Relaxed point defects in Cs3BiO3 (P213)

Each is one defect in a periodic cell, named by the atoms that it adds and removes. Nearby atoms may have rearranged, and its site needn't be the most stable one. Unless it was free, the lattice is the bulk crystal's, which may come from another functional.

One O vacancy (Bi8Cs24O23, charge +2), loosely relaxed in r2SCAN:
55
Lattice="9.2659 9.2659 0 9.2659 0 -9.2659 0 9.2659 -9.2659" pbc="T T T"
Cs 9.519 9.473 -18.34
O 15.789 14.239 -16.271
Bi 16.143 16.29 -16.281
O 11.905 9.765 -16.095
Bi 12.035 11.756 -16.116
O 6.96 7.352 -14.234
Cs 9.557 8.857 -14.134
Cs 18.236 14.117 -14.141
O 11.483 6.563 -13.568
Cs 13.705 8.94 -13.569
Cs 14.237 14.229 -13.564
O 11.519 15.781 -13.556
Cs 13.647 18.226 -13.642
O 14.243 11.52 -11.961
Bi 7.022 11.517 -11.692
Cs 11.414 11.739 -11.69
O 7.346 4.294 -11.582
Bi 16.292 11.509 -11.63
O 7.331 13.571 -11.621
Bi 11.505 6.845 -11.509
O 11.137 8.886 -11.535
Bi 11.511 16.136 -11.512
Cs 7.151 7.149 -11.398
O 4.295 6.941 -11.183
O 13.563 6.915 -11.23
Cs 4.399 9.504 -9.657
O 6.992 11.131 -9.657
Cs 13.575 9.53 -9.592
O 16.322 11.154 -9.576
Cs 4.977 13.712 -9.602
Cs 14.136 13.692 -9.579
Cs 8.892 4.405 -9.049
Cs 9.523 9.517 -9.004
Cs 8.976 13.611 -8.988
O 11.641 12.045 -8.911
O 11.55 2.828 -8.754
O 8.903 6.976 -7.392
O 8.924 16.299 -7.392
Cs 2.452 6.684 -7.114
Cs 11.753 6.839 -7.132
O 6.638 4.885 -6.981
Bi 6.87 6.956 -7.001
Cs 6.359 2.12 -6.875
O 12.078 9.663 -6.9
Bi 11.646 11.688 -6.873
Cs 6.863 11.4 -6.812
O 9.605 11.618 -6.526
O 6.974 7.257 -4.95
Cs 9.563 8.982 -4.932
Cs 8.957 4.97 -4.824
Cs 4.912 4.928 -4.327
O 4.966 2.251 -2.729
Cs 2.158 2.468 -2.572
O 11.142 8.918 -2.243
Cs 7.148 7.153 -2.106

One Bi vacancy (Bi7Cs24O24, charge -3), loosely relaxed in r2SCAN:
55
Lattice="9.2659 9.2659 0 9.2659 0 -9.2659 0 9.2659 -9.2659" pbc="T T T"
Cs 10.707 10.71 -17.086
Bi 16.144 16.22 -16.286
O 15.73 14.184 -16.203
O 9.169 11.524 -14.82
Cs 18.277 14.061 -14.201
O 16.082 16.593 -14.241
Cs 9.494 8.863 -14.116
Cs 14.137 14.135 -13.664
Cs 13.6 18.274 -13.736
Cs 13.622 8.988 -13.629
O 11.603 15.729 -13.618
O 14.184 11.598 -12.066
Cs 11.252 11.69 -12.006
Bi 7.122 11.506 -11.728
Bi 16.219 11.515 -11.65
O 16.595 13.559 -11.721
O 7.446 13.564 -11.63
Bi 11.518 16.147 -11.585
O 11.114 8.861 -11.54
Bi 11.507 6.804 -11.411
Cs 7.088 7.086 -11.449
O 13.56 16.077 -11.2
O 13.564 6.903 -11.085
Cs 4.417 9.493 -9.667
O 6.991 11.115 -9.671
Cs 13.54 9.585 -9.63
O 16.076 11.287 -9.609
Cs 4.903 13.619 -9.545
Cs 14.063 13.596 -9.521
O 11.524 3.7 -9.361
Cs 9.474 9.476 -9.059
Cs 8.866 4.425 -9.046
O 11.515 11.947 -8.994
Cs 8.903 13.539 -8.954
O 8.865 6.994 -7.416
Cs 11.695 6.532 -7.28
O 8.919 16.07 -7.254
Cs 2.592 6.729 -7.098
O 6.284 5.113 -7.001
Bi 6.808 7.123 -7.025
O 3.7 9.171 -7.006
O 11.952 9.541 -7.014
Bi 11.578 11.583 -6.95
Cs 6.529 11.253 -6.844
Cs 6.731 2.168 -6.681
O 9.534 11.51 -6.587
O 6.906 7.45 -4.968
Cs 9.585 8.903 -4.991
Cs 8.987 4.903 -4.91
Cs 4.964 4.964 -4.305
O 2.265 6.277 -4.154
O 5.112 2.266 -2.99
Cs 2.167 2.59 -2.542
O 11.29 8.922 -2.461
Cs 7.153 7.152 -2.113

One Bi vacancy (Bi7Cs24O24, charge -2, atomic moments summing to 0.9 μB), loosely relaxed in r2SCAN:
55
Lattice="9.2659 9.2659 0 9.2659 0 -9.2659 0 9.2659 -9.2659" pbc="T T T"
Cs 10.992 10.803 -16.832
Bi 16.174 16.214 -16.285
O 15.746 14.182 -16.235
O 9.201 11.579 -15.026
Cs 18.26 14.038 -14.192
O 16.092 16.58 -14.239
Cs 9.45 8.832 -14.112
Cs 13.6 18.265 -13.759
Cs 14.14 14.143 -13.673
Cs 13.661 8.958 -13.586
O 11.574 15.741 -13.628
O 14.174 11.564 -12.082
Cs 11.289 11.703 -11.935
Bi 7.079 11.522 -11.746
O 16.582 13.542 -11.71
O 11.104 8.868 -11.563
Bi 16.204 11.5 -11.637
O 7.402 13.573 -11.631
Bi 11.511 16.166 -11.596
Bi 11.483 6.813 -11.457
Cs 7.102 7.051 -11.435
O 13.557 16.081 -11.226
O 13.538 6.899 -11.126
Cs 4.451 9.476 -9.772
O 7.01 11.102 -9.705
Cs 13.53 9.558 -9.615
O 16.029 11.287 -9.598
Cs 4.898 13.638 -9.55
Cs 14.063 13.612 -9.547
O 11.527 3.7 -9.218
Cs 9.481 9.469 -9.057
Cs 8.837 4.357 -8.976
O 11.526 11.966 -8.995
Cs 8.907 13.54 -8.968
O 8.837 6.987 -7.418
Cs 11.681 6.54 -7.288
O 8.954 16.063 -7.213
Cs 2.549 6.672 -7.11
O 6.3 5.085 -6.995
Bi 6.788 7.104 -7.021
O 3.8 9.201 -7.013
O 11.957 9.549 -7.018
Bi 11.579 11.587 -6.955
Cs 6.572 11.264 -6.858
Cs 6.641 2.165 -6.754
O 9.539 11.522 -6.588
O 6.899 7.416 -4.964
Cs 9.574 8.913 -5.005
Cs 8.962 4.943 -4.9
Cs 4.937 4.956 -4.305
O 2.254 6.364 -4.22
O 5.045 2.279 -2.903
Cs 2.121 2.56 -2.498
O 11.315 8.946 -2.477
Cs 7.147 7.15 -2.102

One interstitial O atom (Bi8Cs24O25, charge -2), loosely relaxed in r2SCAN:
57
Lattice="9.2659 9.2659 0 9.2659 0 -9.2659 0 9.2659 -9.2659" pbc="T T T"
Cs 9.509 9.6 -18.277
Bi 16.083 16.307 -16.284
Bi 11.687 11.704 -16.203
O 15.727 14.265 -16.236
O 9.657 11.72 -15.791
Cs 9.645 8.932 -14.267
O 6.892 7.39 -14.236
Cs 18.369 14.278 -14.16
Cs 13.574 8.981 -13.714
Cs 14.186 14.225 -13.533
Cs 13.648 18.296 -13.533
O 11.422 15.593 -13.244
O 14.245 11.617 -12.033
Cs 11.4 11.719 -11.754
O 11.15 8.935 -11.71
Bi 16.28 11.543 -11.653
O 7.359 4.324 -11.57
Bi 11.509 6.848 -11.616
O 13.617 6.922 -11.555
Bi 6.992 11.562 -11.619
O 7.377 13.595 -11.546
O 11.192 18.21 -11.507
Cs 7.178 7.149 -11.406
Bi 11.524 16.168 -11.279
O 4.331 6.95 -11.08
Cs 13.458 9.307 -9.589
O 16.229 11.113 -9.631
O 6.982 11.153 -9.589
Cs 4.367 9.646 -9.544
Cs 14.184 13.582 -9.515
O 11.531 6.847 -9.437
O 11.599 2.724 -8.985
Cs 9.257 4.677 -9.026
Cs 9.718 9.266 -9.002
O 11.575 11.932 -8.91
Cs 8.926 13.563 -8.941
O 8.84 16.272 -7.459
Cs 2.514 6.804 -7.316
O 8.934 7.012 -7.143
O 6.496 5.052 -7.041
Bi 6.886 7.09 -6.983
O 2.721 9.662 -6.998
Cs 6.846 2.242 -6.848
Cs 11.907 6.747 -6.846
Cs 6.799 11.437 -6.777
Bi 11.662 11.702 -6.85
O 12.035 9.67 -6.721
O 9.632 11.679 -6.404
Cs 8.965 4.909 -4.853
O 6.865 7.411 -4.942
Cs 9.585 8.967 -4.88
O 2.359 6.62 -4.703
Cs 4.837 4.977 -4.437
O 4.943 2.318 -2.704
Cs 2.118 2.535 -2.527
Cs 7.085 7.16 -2.163
Cs 4.68 4.635 -0.306

One interstitial O atom (Bi8Cs24O25, charge -1, atomic moments summing to 0.8 μB), loosely relaxed in r2SCAN:
57
Lattice="9.2659 9.2659 0 9.2659 0 -9.2659 0 9.2659 -9.2659" pbc="T T T"
Cs 9.522 9.57 -18.266
O 11.637 11.896 -18.192
O 15.739 14.264 -16.286
Bi 16.108 16.306 -16.303
Bi 11.683 11.636 -16.144
O 9.644 11.64 -15.762
O 6.881 7.376 -14.253
Cs 9.571 8.965 -14.228
Cs 18.231 14.162 -14.163
Cs 13.705 9.132 -13.68
Cs 14.185 14.24 -13.58
Cs 13.628 18.293 -13.586
O 11.49 15.69 -13.369
O 14.261 11.62 -12.021
Cs 11.409 11.851 -11.758
O 11.218 9.063 -11.693
Bi 7.008 11.546 -11.652
O 7.369 4.335 -11.559
Bi 11.62 7.002 -11.643
Bi 16.298 11.558 -11.64
O 7.367 13.587 -11.578
O 13.692 7.08 -11.424
Cs 7.187 7.156 -11.4
Bi 11.531 16.172 -11.366
O 4.328 6.947 -11.11
O 11.151 6.454 -9.646
Cs 13.57 9.558 -9.57
O 7.024 11.126 -9.625
O 16.218 11.13 -9.616
Cs 4.36 9.603 -9.55
Cs 14.205 13.665 -9.5
Cs 9.107 4.502 -8.951
Cs 9.667 9.352 -9.02
Cs 8.936 13.576 -8.962
O 11.627 12.023 -8.914
O 8.882 16.264 -7.407
Cs 2.485 6.768 -7.209
O 8.918 7.032 -7.163
O 6.49 5.049 -6.96
Cs 11.834 6.777 -7.006
Bi 6.871 7.091 -6.964
O 2.724 9.585 -6.894
Bi 11.651 11.706 -6.863
Cs 6.816 2.225 -6.807
O 12.047 9.672 -6.839
Cs 6.789 11.422 -6.837
O 9.607 11.634 -6.506
Cs 9.003 4.916 -4.882
O 6.866 7.439 -4.923
Cs 9.594 8.981 -4.906
O 2.229 6.377 -4.484
Cs 4.941 4.977 -4.342
O 4.953 2.318 -2.697
Cs 2.12 2.563 -2.48
O 11.183 8.949 -2.252
Cs 7.189 7.173 -2.134
Cs 4.718 4.546 -0.315

One interstitial Cs atom (Bi8Cs25O24, charge +1), loosely relaxed in r2SCAN:
57
Lattice="9.2659 9.2659 0 9.2659 0 -9.2659 0 9.2659 -9.2659" pbc="T T T"
Cs 9.534 9.513 -18.264
Bi 16.325 16.305 -16.447
Bi 11.507 11.848 -16.112
O 15.875 14.303 -16.118
O 9.463 11.603 -15.851
O 15.995 16.972 -14.497
Cs 9.55 9.001 -14.309
Cs 13.658 9.051 -13.864
Cs 14.257 13.916 -13.354
O 11.472 15.73 -13.378
Cs 4.439 9.397 -13.197
Bi 11.474 6.747 -11.96
O 14.158 11.361 -12.004
Cs 11.287 11.578 -11.787
Bi 16.208 11.254 -11.681
O 16.63 13.296 -11.742
Cs 7.214 7.035 -11.558
Bi 7.034 11.644 -11.604
O 7.487 13.656 -11.619
O 10.866 8.686 -11.51
O 11.268 18.258 -11.472
Bi 11.59 16.203 -11.372
O 13.433 6.865 -11.29
O 4.399 6.965 -11.179
Cs 13.474 9.408 -9.637
O 16.128 10.947 -9.63
O 7.035 11.336 -9.556
Cs 14.022 13.501 -9.559
Cs 4.436 9.684 -9.487
Cs 4.983 13.753 -9.491
Cs 8.471 4.03 -8.962
Cs 9.372 9.624 -9.005
Cs 9.087 13.628 -9.003
O 11.582 11.865 -8.943
O 11.484 3.301 -8.803
Cs 10.96 6.349 -8.676
O 8.619 6.945 -7.661
Cs 2.625 6.893 -7.401
O 9.114 16.206 -7.282
Bi 6.631 6.954 -7.106
O 2.737 9.857 -7.135
O 6.313 4.9 -7.049
O 12.026 9.5 -6.88
Bi 11.675 11.551 -6.894
Cs 6.615 1.929 -6.709
Cs 6.799 11.474 -6.735
O 9.641 11.559 -6.493
Cs 13.044 7.022 -6.22
O 6.87 7.318 -5.081
Cs 8.965 4.95 -4.97
Cs 9.602 8.824 -5.017
Cs 9.092 14.1 -5.012
O 2.482 6.813 -4.724
Cs 4.926 4.895 -4.419
O 4.971 2.527 -2.545
Cs 2.035 2.595 -2.322
Cs 7.06 7.171 -2.254

O in place of one Cs atom (Bi8Cs23O25, charge +1), loosely relaxed in r2SCAN:
56
Lattice="9.2659 9.2659 0 9.2659 0 -9.2659 0 9.2659 -9.2659" pbc="T T T"
O 15.656 14.328 -16.288
Bi 16.259 16.309 -16.287
Bi 11.805 11.732 -16.056
O 9.823 11.75 -15.485
O 6.906 7.459 -14.26
Cs 9.658 8.965 -14.262
Cs 18.364 14.145 -14.157
Cs 13.65 18.348 -13.701
Cs 13.724 8.942 -13.599
Cs 14.224 14.25 -13.614
O 11.61 15.684 -13.56
O 14.291 11.565 -12.069
Cs 11.396 11.747 -11.816
Bi 16.29 11.463 -11.721
O 7.424 4.185 -11.568
Bi 11.501 6.867 -11.562
O 11.113 8.903 -11.558
Bi 7.002 11.53 -11.642
O 7.373 13.566 -11.565
Bi 11.554 16.193 -11.55
Cs 7.147 7.12 -11.4
O 13.534 6.931 -11.161
O 4.321 6.858 -11.126
Cs 4.307 9.59 -9.584
O 6.988 11.101 -9.618
Cs 4.931 13.713 -9.577
Cs 13.512 9.51 -9.54
O 16.051 11.177 -9.518
Cs 14.132 13.639 -9.471
O 16.6 9.905 -9.165
Cs 9.511 9.507 -9.013
Cs 9.012 13.587 -8.995
Cs 9.009 4.232 -8.866
O 11.62 12.016 -8.942
O 11.727 2.961 -8.788
O 8.933 6.944 -7.43
Cs 2.511 6.941 -7.252
O 9.012 16.013 -7.199
Cs 11.78 6.715 -7.143
O 6.596 4.903 -6.963
Bi 6.9 6.953 -7.028
O 11.945 9.589 -6.95
Bi 11.633 11.637 -6.902
O 3.042 9.732 -6.806
Cs 6.738 11.434 -6.823
Cs 6.979 2.036 -6.591
O 9.591 11.642 -6.538
O 6.959 7.358 -4.994
Cs 9.58 8.969 -4.985
Cs 9.015 4.963 -4.772
Cs 4.944 4.931 -4.327
O 2.316 6.568 -4.347
O 4.962 2.301 -2.73
O 11.365 8.958 -2.527
Cs 2.066 2.453 -2.333
Cs 7.202 7.23 -2.022

O in place of one Cs atom (Bi8Cs23O25, charge -1), loosely relaxed in r2SCAN:
56
Lattice="9.2659 9.2659 0 9.2659 0 -9.2659 0 9.2659 -9.2659" pbc="T T T"
Cs 9.545 9.529 -18.324
Bi 16.179 16.291 -16.6
O 15.793 14.274 -16.298
O 11.844 9.644 -16.241
Bi 11.574 11.69 -16.204
O 9.523 11.684 -15.856
O 16.045 16.983 -14.67
Cs 9.492 8.896 -14.257
Cs 18.326 14.196 -14.298
O 11.553 15.8 -13.631
Cs 13.689 18.233 -13.562
Cs 14.594 14.491 -13.404
O 14.267 11.513 -12.112
Cs 11.487 11.711 -11.872
O 16.962 13.17 -11.909
Bi 16.291 11.234 -11.734
Bi 7.043 11.513 -11.721
O 7.427 13.551 -11.735
Bi 11.529 6.868 -11.623
O 11.227 8.917 -11.627
Bi 11.353 16.122 -11.585
O 13.567 6.841 -11.216
O 13.332 16.099 -11.056
Cs 13.568 9.509 -9.654
O 16.223 11.107 -9.653
O 7.025 11.277 -9.673
Cs 14.197 13.627 -9.718
Cs 4.423 9.484 -9.629
Cs 4.892 13.557 -9.555
Cs 8.89 4.328 -9.203
Cs 9.416 9.448 -9.124
O 11.539 2.809 -8.978
O 11.655 11.948 -9.026
Cs 9.02 13.535 -9.029
O 6.006 8.471 -7.469
O 8.987 16.213 -7.528
O 9.006 6.91 -7.444
Cs 2.616 6.819 -7.277
O 6.3 5.061 -7.168
Cs 11.912 6.711 -7.134
O 12.014 9.549 -6.996
Bi 11.709 11.602 -6.981
Cs 6.742 2.063 -6.839
Bi 7.076 6.906 -6.813
Cs 6.761 11.372 -6.811
O 9.671 11.611 -6.606
Cs 9.643 9.005 -5.001
Cs 9.155 4.79 -4.833
O 7.112 7.145 -4.804
Cs 4.406 8.967 -4.568
O 2.36 6.541 -4.405
Cs 4.931 4.896 -4.329
O 4.997 2.316 -2.808
Cs 2.126 2.465 -2.526
O 11.039 8.915 -2.36
Cs 7.15 7.067 -2.04

O in place of one Cs atom (Bi8Cs23O25, charge -3), loosely relaxed in r2SCAN:
56
Lattice="9.2659 9.2659 0 9.2659 0 -9.2659 0 9.2659 -9.2659" pbc="T T T"
Cs 9.624 9.639 -18.305
Bi 16.169 16.358 -16.542
O 15.924 14.303 -16.423
Bi 11.725 11.695 -16.176
O 9.71 11.583 -15.698
O 6.887 7.682 -14.564
Cs 9.578 8.937 -14.269
Cs 18.273 14.185 -14.345
O 11.624 15.9 -13.566
Cs 6.129 6.194 -12.129
O 14.295 11.524 -11.96
Cs 11.546 11.885 -11.9
O 17.135 13.067 -11.921
O 11.21 8.944 -11.68
Bi 16.317 11.191 -11.667
Bi 7.002 11.487 -11.7
O 7.325 13.532 -11.684
Bi 11.45 6.884 -11.64
Bi 11.065 16.193 -11.596
O 13.468 6.852 -11.172
O 12.786 15.797 -10.554
Cs 4.604 9.184 -9.67
Cs 13.489 9.537 -9.639
O 16.283 11.075 -9.585
O 6.917 11.248 -9.643
Cs 4.879 13.619 -9.594
O 6.897 6.937 -9.435
Cs 14.182 13.525 -9.377
Cs 8.826 4.579 -9.161
Cs 9.194 9.179 -9.24
Cs 8.965 13.562 -9.092
O 11.537 11.944 -9.023
O 11.58 2.914 -8.917
O 8.966 16.346 -7.564
Cs 2.546 6.807 -7.354
Bi 6.862 6.997 -7.227
O 8.973 6.976 -7.19
Cs 11.759 6.664 -7.083
O 2.846 9.659 -7.074
O 6.566 4.908 -6.982
O 11.971 9.555 -7.008
Bi 11.55 11.585 -6.989
Cs 6.892 2.108 -6.78
Cs 6.666 11.506 -6.777
O 9.507 11.576 -6.643
Cs 8.921 4.979 -4.964
Cs 9.385 8.958 -5.04
O 6.906 7.329 -4.812
Cs 4.457 8.945 -4.504
Cs 13.493 9.011 -4.482
Cs 4.988 4.988 -4.448
O 2.311 6.542 -4.42
O 4.973 2.232 -2.859
Cs 2.108 2.535 -2.474
O 11.121 9.01 -2.326
Cs 7.047 7.124 -2.12

O in place of one Cs atom (Bi8Cs23O25, charge -2, atomic moments summing to 0.8 μB), loosely relaxed in r2SCAN:
56
Lattice="9.2659 9.2659 0 9.2659 0 -9.2659 0 9.2659 -9.2659" pbc="T T T"
Cs 9.53 9.517 -18.336
Bi 16.178 16.316 -16.59
O 11.77 9.629 -16.254
O 15.785 14.299 -16.335
Bi 11.561 11.677 -16.205
O 9.513 11.681 -15.871
O 16.074 16.924 -14.628
Cs 9.501 8.908 -14.257
Cs 18.314 14.208 -14.296
O 11.601 15.777 -13.62
Cs 13.687 18.223 -13.555
Cs 14.568 14.475 -13.407
O 14.278 11.539 -12.133
Cs 11.487 11.722 -11.882
O 16.952 13.21 -11.877
Bi 16.305 11.26 -11.764
Bi 7.057 11.508 -11.732
O 7.432 13.547 -11.712
Bi 11.522 6.866 -11.618
O 11.199 8.916 -11.61
Bi 11.354 16.108 -11.584
O 13.556 6.86 -11.192
O 13.331 16.109 -11.037
Cs 13.579 9.519 -9.668
O 16.227 11.064 -9.692
O 7.035 11.266 -9.686
Cs 14.244 13.645 -9.665
Cs 4.447 9.48 -9.582
Cs 4.9 13.568 -9.574
Cs 8.877 4.361 -9.125
Cs 9.416 9.426 -9.085
O 11.547 2.814 -8.978
O 11.677 11.962 -9.026
Cs 9.016 13.529 -9.026
O 8.985 16.214 -7.533
O 9.101 6.953 -7.385
Cs 2.67 6.829 -7.273
O 5.867 8.671 -7.243
O 6.295 4.839 -7.053
Cs 11.9 6.721 -7.148
Bi 6.997 6.896 -6.974
O 12.09 9.584 -6.98
Bi 11.731 11.628 -6.976
Cs 6.714 2.036 -6.845
Cs 6.775 11.383 -6.8
O 9.693 11.611 -6.609
Cs 9.583 8.95 -5.052
Cs 9.105 4.829 -4.891
O 7.109 7.081 -4.902
Cs 4.47 8.945 -4.607
Cs 4.951 4.908 -4.373
O 2.343 6.552 -4.403
O 5.008 2.304 -2.81
Cs 2.131 2.443 -2.531
O 11.013 8.895 -2.37
Cs 7.155 7.084 -2.157

O in place of one Bi atom (Bi7Cs24O25, charge -1), loosely relaxed in r2SCAN:
56
Lattice="9.2659 9.2659 0 9.2659 0 -9.2659 0 9.2659 -9.2659" pbc="T T T"
Cs 9.663 9.778 -18.231
O 18.137 16.196 -16.587
O 15.766 14.186 -16.163
Bi 16.095 16.23 -16.248
O 11.1 11.06 -15.958
O 11.514 9.641 -15.892
O 9.672 11.238 -15.591
O 16.088 16.568 -14.198
Cs 18.211 14.143 -14.118
Cs 9.43 8.832 -13.971
Cs 13.581 9.047 -13.655
Cs 14.147 14.142 -13.556
Cs 13.638 18.225 -13.595
O 11.513 15.747 -13.516
O 14.266 11.492 -11.987
Cs 11.405 11.728 -11.827
Bi 7.145 11.503 -11.678
O 7.509 13.553 -11.719
O 7.312 4.3 -11.575
Bi 16.309 11.512 -11.608
Bi 11.566 6.85 -11.468
O 11.175 8.902 -11.487
Bi 11.491 16.134 -11.468
O 13.63 7.006 -11.265
Cs 7.037 7.124 -11.298
O 13.533 16.109 -11.129
O 11.71 3.224 -9.812
Cs 13.616 9.559 -9.563
O 16.241 11.15 -9.569
O 6.966 11.214 -9.628
Cs 4.873 13.742 -9.619
Cs 4.016 10.106 -9.507
Cs 14.207 13.622 -9.458
Cs 9.301 4.251 -9.003
Cs 9.53 9.509 -9.005
O 11.593 11.976 -8.986
Cs 8.933 13.601 -8.973
O 9.004 6.955 -7.316
Cs 11.823 6.744 -7.106
Cs 2.384 6.866 -7.081
Bi 6.948 6.972 -7.038
O 6.598 4.935 -6.885
O 11.996 9.613 -6.921
Bi 11.648 11.661 -6.937
Cs 6.759 11.387 -6.807
Cs 6.836 2.115 -6.74
O 9.604 11.621 -6.566
Cs 9.133 4.786 -4.984
O 6.909 7.453 -5.019
Cs 9.586 8.948 -4.935
Cs 4.994 4.954 -4.332
O 2.249 6.486 -4.253
O 5.157 2.236 -2.971
Cs 2.196 2.555 -2.993
O 11.177 8.91 -2.28
Cs 7.207 7.141 -2.18

O in place of one Bi atom (Bi7Cs24O25, charge -3), loosely relaxed in r2SCAN:
56
Lattice="9.2659 9.2659 0 9.2659 0 -9.2659 0 9.2659 -9.2659" pbc="T T T"
Cs 10.982 10.69 -16.978
O 15.761 14.175 -16.259
Bi 16.196 16.206 -16.321
O 8.873 11.476 -15.124
O 10.141 11.588 -14.339
O 16.092 16.564 -14.275
Cs 18.294 14.025 -14.249
Cs 9.498 8.803 -14.102
Cs 13.623 18.254 -13.77
Cs 13.613 8.996 -13.65
Cs 14.134 14.119 -13.74
O 11.57 15.774 -13.682
O 14.288 11.589 -12.153
Cs 11.386 11.744 -11.908
Bi 7.15 11.548 -11.819
Bi 16.298 11.51 -11.673
O 7.444 13.606 -11.682
O 16.68 13.552 -11.732
Bi 11.522 16.146 -11.642
Cs 7.129 7.044 -11.479
O 11.095 8.827 -11.491
Bi 11.515 6.781 -11.427
O 13.576 16.067 -11.315
O 13.573 6.908 -11.11
Cs 4.5 9.461 -9.801
O 7.052 11.116 -9.777
Cs 13.537 9.584 -9.673
O 16.076 11.287 -9.637
Cs 4.935 13.62 -9.58
Cs 14.08 13.635 -9.632
O 11.578 3.611 -9.316
Cs 9.481 9.473 -9.065
Cs 8.899 4.343 -9.002
Cs 8.933 13.519 -8.99
O 11.607 12.023 -8.92
O 8.857 6.964 -7.443
Cs 11.694 6.545 -7.319
O 8.974 16.043 -7.256
Cs 2.676 6.665 -7.13
Bi 6.77 7.164 -7.075
O 4.084 8.996 -7.111
O 6.168 5.157 -7.048
O 12.02 9.557 -7.032
Cs 6.518 11.189 -6.915
Bi 11.597 11.588 -6.899
Cs 6.441 2.217 -6.848
O 9.544 11.478 -6.62
Cs 8.957 4.927 -4.991
O 6.889 7.463 -5.005
Cs 9.575 8.892 -5.028
Cs 4.96 4.998 -4.32
O 2.255 6.347 -4.194
O 5.126 2.286 -3.032
Cs 2.177 2.569 -2.53
O 11.296 8.924 -2.473
Cs 7.169 7.174 -2.147

O in place of one Bi atom (Bi7Cs24O25, charge -5), loosely relaxed in r2SCAN:
56
Lattice="9.2659 9.2659 0 9.2659 0 -9.2659 0 9.2659 -9.2659" pbc="T T T"
Cs 9.552 9.593 -18.265
O 9.429 11.476 -16.34
Bi 16.202 16.308 -16.25
O 15.866 14.267 -16.149
Cs 9.323 9.504 -14.274
O 7.004 7.364 -14.205
Cs 18.329 14.22 -14.122
O 7.137 11.364 -13.753
Cs 14.203 14.319 -13.652
Cs 4.674 9.294 -13.598
Cs 13.652 8.839 -13.543
O 11.584 15.729 -13.533
O 14.196 11.663 -12.21
Bi 16.256 11.545 -11.96
Cs 11.332 11.784 -11.758
O 16.564 13.581 -11.655
O 11.249 9.082 -11.585
Bi 7.13 11.474 -11.576
O 5.026 11.576 -11.644
O 7.522 13.561 -11.47
Bi 11.657 16.236 -11.525
Bi 11.582 6.703 -11.373
Cs 7.337 7.18 -11.38
O 4.464 7.029 -11.301
O 13.681 6.947 -11.094
O 11.554 4.785 -10.188
O 16.312 10.802 -10.047
Cs 13.563 9.544 -9.726
Cs 14.205 13.747 -9.664
Cs 5.02 13.69 -9.525
Cs 4.452 9.614 -9.439
O 7 11.138 -9.231
Cs 9.026 4.341 -8.987
Cs 9.529 9.469 -9.018
O 11.703 12.116 -8.867
Cs 8.924 13.484 -8.862
O 9.061 6.925 -7.37
O 8.966 16.287 -7.384
Cs 11.764 6.637 -7.298
Cs 6.634 2.224 -7.124
O 6.193 5.169 -7.135
Bi 6.779 7.209 -7.048
O 4.68 8.219 -6.977
O 12.079 9.566 -7.005
Cs 2.714 6.362 -6.932
Bi 11.767 11.607 -6.852
Cs 6.771 11.244 -6.617
O 9.738 11.623 -6.41
Cs 8.905 4.528 -5.173
Cs 9.663 8.776 -5.037
O 7.016 7.335 -4.944
Cs 5.227 4.8 -4.285
O 2.439 5.957 -4.108
Cs 2.283 2.743 -2.766
O 11.281 8.997 -2.384
Cs 7.262 7.098 -2.173

O in place of one Bi atom (Bi7Cs24O25, charge -2, atomic moments summing to 0.9 μB), loosely relaxed in r2SCAN:
56
Lattice="9.2659 9.2659 0 9.2659 0 -9.2659 0 9.2659 -9.2659" pbc="T T T"
Cs 11.132 10.784 -16.996
O 15.767 14.17 -16.289
Bi 16.213 16.201 -16.329
O 9.021 11.521 -15.233
O 10.198 11.615 -14.38
O 16.119 16.545 -14.283
Cs 18.267 14.017 -14.219
Cs 9.526 8.81 -14.143
Cs 13.645 18.233 -13.8
Cs 14.128 14.109 -13.729
O 11.565 15.789 -13.684
Cs 13.608 8.987 -13.595
O 14.263 11.552 -12.135
Cs 11.373 11.733 -11.877
Bi 7.126 11.545 -11.809
O 16.646 13.527 -11.707
O 7.407 13.602 -11.667
Bi 16.273 11.483 -11.642
Bi 11.534 16.172 -11.647
Bi 11.502 6.776 -11.455
Cs 7.153 7.027 -11.499
O 11.1 8.82 -11.517
O 13.587 16.071 -11.321
O 13.559 6.885 -11.133
Cs 4.542 9.438 -9.874
O 7.05 11.112 -9.77
Cs 13.523 9.562 -9.643
O 16.033 11.289 -9.604
Cs 4.945 13.634 -9.597
Cs 14.064 13.63 -9.621
O 11.564 3.676 -9.296
Cs 9.492 9.482 -9.07
Cs 8.826 4.335 -8.972
Cs 8.95 13.524 -9.008
O 11.593 12.02 -8.911
O 8.821 6.977 -7.458
Cs 11.677 6.563 -7.307
O 8.993 16.025 -7.253
Cs 2.584 6.609 -7.133
O 3.875 9.134 -7.104
O 6.259 5.093 -7.038
Bi 6.773 7.11 -7.049
O 11.993 9.548 -7.021
Cs 6.579 11.252 -6.906
Bi 11.593 11.581 -6.893
Cs 6.48 2.184 -6.832
O 9.543 11.495 -6.593
O 6.887 7.423 -4.992
Cs 9.568 8.91 -5.016
Cs 8.968 4.943 -4.944
Cs 4.954 4.974 -4.321
O 2.253 6.359 -4.227
O 5.09 2.275 -2.967
Cs 2.17 2.546 -2.596
O 11.347 8.957 -2.494
Cs 7.158 7.172 -2.127
